Relaxed structures: Pnnm NiSb2(010) on Pnma Ca2Ge(011)

4 cells of NiSb2(010) on 1 of Ca2Ge(011), with [001] along [100]; the film is strained by −1.1% and −1.3% in the plane and +1.1% along its normal. The learned potential PET-MAD placed the film on the substrate, for up to three pairs of terminations. DFT then relaxed up to 6 Å on each side of the interface, with the rest of the substrate held and the rest of the film rigid, and the same atoms of each slab alone.

The interface (48 Ca, 24 Ge, 16 Ni and 32 Sb atoms), relaxed in r2SCAN+rVV10:
120
Lattice="7.6155 0 0 0 10.2095 0 0 0 50.4" pbc="T T F"
Ca 3.221 3.78 6.786
Ca 0.574 8.887 6.793
Ca 6.296 1.536 7.489
Ca 5.124 6.643 7.488
Ge 1.701 1.372 7.737
Ge 2.105 6.477 7.736
Ca 0.832 4.005 8.918
Ge 5.499 4.047 8.87
Ca 2.976 9.109 8.914
Ge 5.92 9.154 8.873
Ca 3.775 2.023 10.145
Ca 0.034 7.133 10.149
Ca 0.181 0.772 10.624
Ca 3.627 5.876 10.622
Ca 6.441 3.888 11.766
Ca 4.983 8.993 11.766
Ge 1.877 3.675 11.88
Ge 1.931 8.78 11.88
Ge 5.685 1.345 13.129
Ge 5.738 6.449 13.129
Ca 2.633 1.132 13.243
Ca 1.175 6.237 13.243
Ca 3.948 4.218 14.325
Ca 7.475 9.322 14.325
Ca 0.141 3.081 14.934
Ca 3.667 8.185 14.934
Ca 4.983 1.061 16.017
Ca 6.441 6.166 16.017
Ge 1.931 0.849 16.131
Ge 1.877 5.954 16.131
Ge 5.685 3.623 17.38
Ge 5.738 8.728 17.38
Ca 2.633 3.411 17.494
Ca 1.175 8.515 17.494
Ca 7.475 1.391 18.576
Ca 3.948 6.496 18.576
Ca 3.667 0.254 19.185
Ca 0.141 5.359 19.185
Ca 4.983 3.339 20.267
Ca 6.441 8.444 20.267
Ge 1.931 3.127 20.381
Ge 1.877 8.232 20.381
Ge 5.738 0.796 21.631
Ge 5.685 5.901 21.631
Ca 1.175 0.584 21.744
Ca 2.633 5.689 21.744
Ca 7.475 3.669 22.827
Ca 3.948 8.774 22.827
Ca 3.667 2.532 23.436
Ca 0.141 7.637 23.436
Ca 6.441 0.513 24.518
Ca 4.983 5.617 24.518
Ge 1.877 0.3 24.632
Ge 1.931 5.405 24.632
Ge 5.738 3.075 25.881
Ge 5.685 8.179 25.881
Ca 1.17 2.872 25.982
Ca 2.639 7.977 25.982
Ca 3.886 0.861 27.229
Ca 7.537 5.966 27.228
Ca 3.53 4.917 27.666
Ca 0.279 10.021 27.666
Ca 6.449 2.81 28.66
Ca 4.975 7.915 28.66
Ge 1.844 2.715 28.856
Ge 1.965 7.819 28.856
Ge 5.652 0.227 29.591
Ge 5.774 5.331 29.589
Sb 1.876 1.554 31.325
Sb 1.936 6.661 31.325
Ca 3.732 4.099 31.354
Ca 0.08 9.204 31.353
Ca 0.125 4.161 31.483
Ca 3.688 9.265 31.488
Sb 5.717 1.812 31.646
Sb 5.711 6.916 31.645
Ni 0.036 1.342 33.16
Ni 3.77 1.378 33.157
Ni 3.777 6.447 33.16
Ni 0.043 6.482 33.157
Sb 5.712 5.059 34.025
Sb 5.717 10.165 34.025
Sb 1.91 5.081 34.104
Sb 1.902 10.187 34.104
Sb 0.007 2.533 35.326
Sb 3.802 2.538 35.335
Sb 0.011 7.642 35.335
Sb 3.805 7.637 35.326
Ni 5.715 3.947 36.328
Ni 1.905 3.953 36.35
Ni 1.908 9.058 36.349
Ni 5.714 9.051 36.328
Sb 3.819 0.295 37.168
Sb 7.61 0.294 37.169
Sb 3.819 5.399 37.168
Sb 7.61 5.4 37.168
Sb 1.907 2.803 38.568
Sb 5.714 2.803 38.568
Sb 1.907 7.907 38.568
Sb 5.714 7.907 38.568
Ni 0.002 1.368 39.456
Ni 3.81 1.368 39.456
Ni 0.002 6.473 39.456
Ni 3.81 6.473 39.456
Sb 1.906 5.051 40.32
Sb 5.714 5.051 40.32
Sb 1.906 10.155 40.32
Sb 5.714 10.155 40.32
Sb 0.004 2.323 41.91
Sb 3.812 2.323 41.91
Sb 0.004 7.427 41.91
Sb 3.812 7.427 41.91
Ni 1.905 3.891 42.46
Ni 5.713 3.891 42.46
Ni 1.905 8.996 42.46
Ni 5.713 8.996 42.46
Sb 0 5.073 43.603
Sb 3.808 5.073 43.603
Sb 0 10.178 43.603
Sb 3.808 10.178 43.603

The strained slab of Pnnm NiSb2(010) alone (16 Ni and 32 Sb atoms), relaxed in r2SCAN+rVV10:
48
Lattice="7.6155 0 0 0 10.2095 0 0 0 25.6" pbc="T T F"
Sb 1.906 2.555 7.056
Sb 5.713 2.554 7.056
Sb 1.906 7.659 7.057
Sb 5.713 7.659 7.056
Ni 0.002 1.369 8.176
Ni 3.81 1.369 8.176
Ni 0.002 6.473 8.176
Ni 3.81 6.473 8.176
Sb 1.906 4.918 8.745
Sb 5.713 4.918 8.745
Sb 1.906 10.023 8.745
Sb 5.713 10.023 8.745
Sb 0.002 2.592 10.302
Sb 3.81 2.592 10.302
Sb 0.002 7.697 10.302
Sb 3.81 7.697 10.302
Ni 1.906 3.995 11.231
Ni 5.714 3.995 11.231
Ni 1.906 9.1 11.231
Ni 5.714 9.1 11.231
Sb 0.002 0.342 12.108
Sb 3.81 0.342 12.108
Sb 0.002 5.447 12.108
Sb 3.81 5.447 12.108
Sb 1.906 2.881 13.488
Sb 5.714 2.881 13.488
Sb 1.906 7.986 13.488
Sb 5.714 7.986 13.488
Ni 0.002 1.447 14.377
Ni 3.809 1.447 14.377
Ni 0.002 6.552 14.377
Ni 3.809 6.552 14.377
Sb 1.906 0.025 15.241
Sb 5.713 0.025 15.241
Sb 1.906 5.129 15.241
Sb 5.713 5.129 15.241
Sb 0.003 2.401 16.831
Sb 3.811 2.401 16.831
Sb 0.003 7.506 16.831
Sb 3.811 7.506 16.831
Ni 1.905 3.97 17.38
Ni 5.712 3.97 17.38
Ni 1.905 9.075 17.38
Ni 5.712 9.075 17.38
Sb -0.001 0.047 18.523
Sb 3.807 0.047 18.523
Sb -0.001 5.152 18.523
Sb 3.807 5.152 18.523
